Relaxed structures: C2/m Ni3Sn4(100) on Pnma Ca2Sn(001)

2 cells of Ni3Sn4(100) on 1 of Ca2Sn(001), with [001] along [010]; the film is strained by −2.1% and −3.1% in the plane and +2.5% along its normal. The learned potential PET-MAD placed the film on the substrate, for up to three pairs of terminations. DFT then relaxed up to 6 Å on each side of the interface, with the rest of the substrate held and the rest of the film rigid, and the same atoms of each slab alone.

The interface (20 Ca, 12 Ni and 26 Sn atoms), relaxed in r2SCAN+rVV10:
58
Lattice="5.0405 0 0 0 7.9072 0 0 0 48" pbc="T T F"
Ca 3.78 3.78 6.759
Sn 1.26 2.051 7.324
Ca 1.252 6.814 7.455
Ca 3.779 1.148 8.92
Sn 3.775 5.927 9.223
Ca 1.26 3.787 10.005
Ca 1.263 7.76 11.213
Sn 3.78 1.98 11.957
Ca 3.78 5.196 12.322
Ca 1.26 2.712 13.675
Sn 1.26 5.927 14.04
Ca 3.78 0.179 14.75
Ca 3.78 4.132 16.014
Sn 1.26 1.973 16.723
Ca 1.26 6.665 17.088
Ca 3.78 1.242 18.441
Sn 3.78 5.934 18.806
Ca 1.26 3.775 19.516
Ca 1.26 7.728 20.779
Sn 3.78 1.98 21.489
Ca 3.78 5.196 21.854
Ca 1.26 2.712 23.207
Sn 1.26 5.927 23.572
Ca 3.776 0.185 24.255
Ca 3.795 4.065 25.507
Sn 1.268 1.88 26.187
Ca 1.254 6.693 26.691
Ca 3.751 1.238 28.119
Sn 3.769 5.653 28.354
Ca 1.298 3.72 28.833
Ni 3.825 3.669 30.231
Ni 3.728 7.307 30.291
Sn 4.89 1.537 31.092
Sn 0.042 5.518 31.297
Sn 2.183 3.492 32.122
Sn 2.141 7.538 32.164
Ni 4.67 3.517 32.9
Ni 4.642 7.513 32.872
Ni 1.072 1.564 33.567
Ni 1.095 5.525 33.671
Sn 3.558 1.572 34.173
Sn 3.568 5.508 34.16
Sn 0.773 3.533 35.318
Sn 0.763 7.511 35.321
Ni 2.142 1.567 36.221
Ni 2.142 5.521 36.221
Sn 3.478 3.546 37.133
Sn 3.478 7.5 37.133
Sn 0.716 1.57 38.29
Sn 0.716 5.523 38.29
Ni 3.205 1.571 38.783
Ni 3.205 5.524 38.783
Ni 4.667 3.547 39.53
Ni 4.667 7.501 39.53
Sn 2.089 3.547 40.331
Sn 2.089 7.501 40.331
Sn 4.287 1.574 41.296
Sn 4.287 5.528 41.296

The strained slab of C2/m Ni3Sn4(100) alone (12 Ni and 16 Sn atoms), relaxed in r2SCAN+rVV10:
28
Lattice="5.0405 0 0 0 7.9072 0 0 0 24" pbc="T T F"
Ni 3.864 3.564 6.588
Ni 3.864 7.518 6.588
Sn 0.114 1.587 7.221
Sn 0.114 5.541 7.221
Sn 2.185 3.564 8.331
Sn 2.185 7.517 8.331
Ni 4.688 3.564 9.064
Ni 4.688 7.517 9.064
Ni 1.118 1.587 9.704
Ni 1.118 5.54 9.704
Sn 3.598 1.587 10.296
Sn 3.598 5.54 10.296
Sn 0.793 3.563 11.447
Sn 0.793 7.517 11.447
Ni 2.156 1.586 12.34
Ni 2.156 5.539 12.34
Sn 3.493 3.565 13.251
Sn 3.493 7.518 13.251
Sn 0.731 1.588 14.408
Sn 0.731 5.542 14.408
Ni 3.22 1.589 14.902
Ni 3.22 5.543 14.902
Ni 4.682 3.565 15.649
Ni 4.682 7.519 15.649
Sn 2.103 3.566 16.45
Sn 2.103 7.519 16.45
Sn 4.301 1.593 17.415
Sn 4.301 5.546 17.415

The interface (20 Ca, 12 Ni and 26 Sn atoms), relaxed in r2SCAN+rVV10:
58
Lattice="5.0405 0 0 0 7.9072 0 0 0 48" pbc="T T F"
Ca 3.78 3.78 6.51
Sn 1.26 2.051 7.075
Ca 1.252 6.814 7.206
Ca 3.779 1.148 8.672
Sn 3.775 5.927 8.975
Ca 1.26 3.787 9.756
Ca 1.263 7.76 10.965
Sn 3.78 1.98 11.709
Ca 3.78 5.196 12.074
Ca 1.26 2.712 13.427
Sn 1.26 5.927 13.792
Ca 3.78 0.179 14.501
Ca 3.78 4.132 15.765
Sn 1.26 1.973 16.474
Ca 1.26 6.665 16.84
Ca 3.78 1.242 18.193
Sn 3.78 5.934 18.558
Ca 1.26 3.775 19.267
Ca 1.26 7.728 20.531
Sn 3.78 1.98 21.24
Ca 3.78 5.196 21.605
Ca 1.26 2.712 22.958
Sn 1.26 5.927 23.323
Ca 3.781 0.192 24.057
Ca 3.777 4.02 25.267
Sn 1.264 1.977 26.015
Ca 1.263 6.716 26.336
Ca 3.796 1.154 27.838
Sn 3.786 5.779 27.837
Ca 1.214 4.087 29.035
Sn 3.53 2.425 30.631
Sn 3.494 6.37 30.58
Ni 1.031 2.37 31.402
Ni 1.012 6.358 31.391
Ni 2.477 0.404 32.078
Ni 2.453 4.394 32.052
Sn 4.955 0.418 32.493
Sn 4.951 4.373 32.48
Sn 2.232 2.399 33.742
Sn 2.22 6.347 33.766
Ni 3.587 0.418 34.644
Ni 3.585 4.372 34.635
Sn 4.957 2.395 35.492
Sn 4.955 6.349 35.498
Sn 2.122 0.417 36.673
Sn 2.122 4.37 36.673
Ni 4.643 0.42 37.205
Ni 4.643 4.374 37.205
Ni 1.04 2.395 38.025
Ni 1.04 6.349 38.025
Sn 3.558 2.395 38.584
Sn 3.558 6.349 38.584
Sn 0.656 0.42 39.797
Sn 0.656 4.373 39.797
Ni 2.095 2.396 40.519
Ni 2.095 6.35 40.519
Sn 3.291 0.421 41.518
Sn 3.291 4.374 41.518

The strained slab of C2/m Ni3Sn4(100) alone (12 Ni and 16 Sn atoms), relaxed in r2SCAN+rVV10:
28
Lattice="5.0405 0 0 0 7.9072 0 0 0 24" pbc="T T F"
Sn 3.511 2.398 6.594
Sn 3.511 6.352 6.594
Ni 1.031 2.398 7.269
Ni 1.031 6.352 7.268
Ni 2.476 0.421 8.049
Ni 2.476 4.375 8.049
Sn 4.986 0.421 8.416
Sn 4.986 4.375 8.416
Sn 2.222 2.398 9.692
Sn 2.222 6.352 9.692
Ni 3.588 0.421 10.571
Ni 3.588 4.375 10.571
Sn 4.948 2.398 11.432
Sn 4.948 6.352 11.432
Sn 2.133 0.419 12.613
Sn 2.133 4.373 12.613
Ni 4.654 0.423 13.144
Ni 4.654 4.376 13.144
Ni 1.052 2.398 13.964
Ni 1.052 6.351 13.964
Sn 3.57 2.398 14.524
Sn 3.57 6.351 14.524
Sn 0.668 0.422 15.737
Sn 0.668 4.376 15.737
Ni 2.107 2.399 16.458
Ni 2.107 6.352 16.458
Sn 3.303 0.423 17.458
Sn 3.303 4.377 17.458

The interface (20 Ca, 12 Ni and 26 Sn atoms), relaxed in r2SCAN+rVV10:
58
Lattice="5.0405 0 0 0 7.9072 0 0 0 48" pbc="T T F"
Ca 3.78 3.78 6.533
Sn 1.26 2.051 7.098
Ca 1.252 6.814 7.229
Ca 3.779 1.148 8.694
Sn 3.775 5.927 8.998
Ca 1.26 3.787 9.779
Ca 1.263 7.76 10.987
Sn 3.78 1.98 11.732
Ca 3.78 5.196 12.097
Ca 1.26 2.712 13.45
Sn 1.26 5.927 13.815
Ca 3.78 0.179 14.524
Ca 3.78 4.132 15.788
Sn 1.26 1.973 16.497
Ca 1.26 6.665 16.862
Ca 3.78 1.242 18.215
Sn 3.78 5.934 18.58
Ca 1.26 3.775 19.29
Ca 1.26 7.728 20.553
Sn 3.78 1.98 21.263
Ca 3.78 5.196 21.628
Ca 1.26 2.712 22.981
Sn 1.26 5.927 23.346
Ca 3.779 0.194 24.09
Ca 3.795 4.056 25.266
Sn 1.28 2.023 26.074
Ca 1.258 6.774 26.323
Sn 3.774 5.826 27.805
Ca 3.815 1.173 27.924
Ca 1.294 4.042 28.843
Sn 4.057 6.654 30.488
Sn 3.938 2.806 30.6
Ni 0.182 0.776 31.49
Ni 0.199 4.73 31.63
Sn 1.673 6.697 32.225
Sn 1.612 2.765 32.312
Sn 3.817 0.813 33.504
Sn 3.789 4.726 33.581
Ni 1.305 0.772 33.942
Ni 1.291 4.743 34.016
Ni 2.716 2.748 34.937
Ni 2.725 6.735 34.9
Sn 0.216 2.749 35.412
Sn 0.217 6.732 35.389
Sn 2.438 0.786 36.598
Sn 2.438 4.74 36.598
Ni 3.798 2.763 37.451
Ni 3.798 6.717 37.451
Sn 0.11 0.786 38.34
Sn 0.11 4.74 38.34
Sn 2.453 2.765 39.624
Sn 2.453 6.718 39.624
Ni 4.947 2.763 39.971
Ni 4.947 6.717 39.971
Ni 1.341 0.787 40.701
Ni 1.341 4.741 40.701
Sn 3.912 0.788 41.493
Sn 3.912 4.741 41.493

The strained slab of C2/m Ni3Sn4(100) alone (12 Ni and 16 Sn atoms), relaxed in r2SCAN+rVV10:
28
Lattice="5.0405 0 0 0 7.9072 0 0 0 24" pbc="T T F"
Sn 4.045 2.766 6.46
Sn 4.045 6.719 6.46
Ni 0.215 0.789 7.498
Ni 0.215 4.742 7.498
Sn 1.685 2.766 8.272
Sn 1.685 6.719 8.272
Sn 3.823 0.789 9.465
Sn 3.823 4.742 9.465
Ni 1.313 0.789 10
Ni 1.313 4.742 10
Ni 2.734 2.766 10.876
Ni 2.734 6.719 10.876
Sn 0.216 2.766 11.357
Sn 0.216 6.719 11.357
Sn 2.439 0.789 12.561
Sn 2.439 4.742 12.561
Ni 3.799 2.765 13.414
Ni 3.799 6.719 13.414
Sn 0.112 0.789 14.303
Sn 0.112 4.742 14.303
Sn 2.454 2.767 15.587
Sn 2.454 6.721 15.587
Ni 4.948 2.765 15.935
Ni 4.948 6.719 15.935
Ni 1.342 0.79 16.665
Ni 1.342 4.743 16.665
Sn 3.913 0.79 17.456
Sn 3.913 4.744 17.456
